Relaxed surfaces of Cs2K2Ta2SiGe3O15 (P1)

Miller indices refer to the conventional cell with roughly a = 5.5 Å, b = 5.5 Å, c = 16.3 Å, alpha = 100.3°, beta = 100.3°, gamma = 58.5°. A slab's termination, or an adsorbate's site, needn't be the most stable one. Unless it was free, the lattice is the bulk crystal's, which may come from another functional.

A (10-2) slab (10 Cs, 15 Ge, 10 K, 75 O, 5 Si and 10 Ta atoms), relaxed in r2SCAN with the first 30 atoms held:
125
Lattice="5.5093 0 0 -2.5976 17.7609 0 0 0 38.2377" pbc="T T F"
O -0.266 2.168 16.7
O 2.684 12.161 16.934
K 2.899 15.713 16.856
O -0.187 10.413 17.268
O 0.116 16.292 17.283
K -0.048 13.381 17.429
Cs 2.549 3.83 17.913
Ge 5.248 1.601 18.386
O 0.902 0.28 18.517
O 3.626 0.894 18.513
Si 2.632 12.218 18.555
O 2.341 13.83 18.795
O 0.986 8.653 19.124
O 3.729 9.057 19.116
Ta -0.209 10.141 19.176
O 1.359 11.476 19.248
Ta -0.059 17.217 19.166
O -1.477 11.825 19.279
O -0.042 2.915 19.43
O 2.687 6.377 19.362
O -1.117 15.508 19.562
O 1.559 16.228 19.711
Ge 2.489 7.998 19.8
Ge 2.778 15.052 20.013
Cs -0.147 5.641 20.537
O 2.349 0.101 20.954
K 0.004 13.646 21.111
O -0.211 10.095 21.188
O 2.427 8.347 21.523
O 2.73 14.225 21.538
Cs 2.616 5.625 7.031
O -0.075 5.572 7.838
O 2.763 16.417 8.398
K -0.1 16.947 8.479
O 3.651 4.123 9.463
Ge -0.316 5.193 9.481
Si 2.624 15.911 9.869
O 0.965 4.004 10.033
O 1.229 15.042 10.174
O -1.518 15.194 10.49
O 1.537 1.447 10.623
O -1.463 12.539 10.581
Ta 2.546 3.232 10.667
O -0.508 6.352 10.694
Cs -0.079 9.194 10.753
O 1.179 12.449 10.76
Ta -0.113 13.822 10.926
O 4.081 1.987 11.042
O 2.354 17.151 10.959
Ge -0.02 1.036 11.316
O 2.713 10.091 11.37
Ge 2.676 11.758 11.442
O 2.611 4.015 12.359
K 2.837 0.202 12.707
O -0.037 14.1 12.775
O 0.249 0.783 13.038
O 2.736 12.572 13.033
K 2.787 15.539 13.173
Cs 0.021 6.028 13.433
Ge 2.701 3.696 14.131
O 3.829 2.351 14.259
O 1.072 3.072 14.425
Si -0.024 14.292 14.416
O -0.246 15.922 14.506
Ta -0.016 1.571 14.888
O 3.887 10.757 14.886
O 1.106 11.148 14.873
Ta 2.674 12.197 14.919
O 3.031 5.075 15.032
O -1.309 13.616 15.103
O 1.395 13.916 15.07
O 0.064 8.423 15.174
O 1.811 17.581 15.282
O 1.578 0.55 15.467
Ge -0.123 10.057 15.521
Ge 0.202 17.137 15.758
Cs 2.764 7.721 16.201
K 2.574 11.268 21.602
Cs 5.13 1.721 22.11
Ge -0.269 17.292 22.647
Si -0.26 10.137 22.796
O 0.872 15.935 22.764
O -1.899 16.582 22.813
O -0.663 11.726 23.089
O -0.206 4.332 23.302
O 3.558 6.577 23.441
O 0.802 7.062 23.43
Ta 2.414 8.101 23.44
Ta 2.508 15.155 23.419
O 4.009 9.366 23.505
O 1.157 9.819 23.522
O 2.584 0.814 23.705
O 1.489 13.349 23.702
Ge -0.404 5.881 23.921
O -1.363 14.166 24.007
Ge -0.129 13.013 24.156
Cs 2.452 3.606 24.61
K 2.655 11.508 25.208
O 2.214 15.589 25.244
O 2.427 8.168 25.443
O -0.39 5.918 25.699
O -0.13 12.233 25.767
K -0.166 9.339 25.955
Cs 2.544 0.091 26.681
Ge 2.459 15.349 27.01
Si 2.581 8.246 27.078
O -1.823 14.051 27.145
O 3.246 2.863 27.18
O 2.657 9.893 27.275
O 0.867 14.586 27.417
Ta -0.065 6.138 27.508
Ta -0.228 13.039 27.502
O 3.989 7.645 27.58
O 1.451 5.058 27.708
O 1.174 7.731 27.75
O 2.765 16.792 27.8
O 1.303 12.056 28.168
Ge 2.786 3.969 28.394
O 4.264 5.129 28.517
O -1.319 11.8 28.544
Ge 2.604 10.988 28.715
Cs -0.2 1.998 29.625
O 2.367 3.373 29.914
K -0.226 9.504 30.109
O 2.411 10.152 30.153
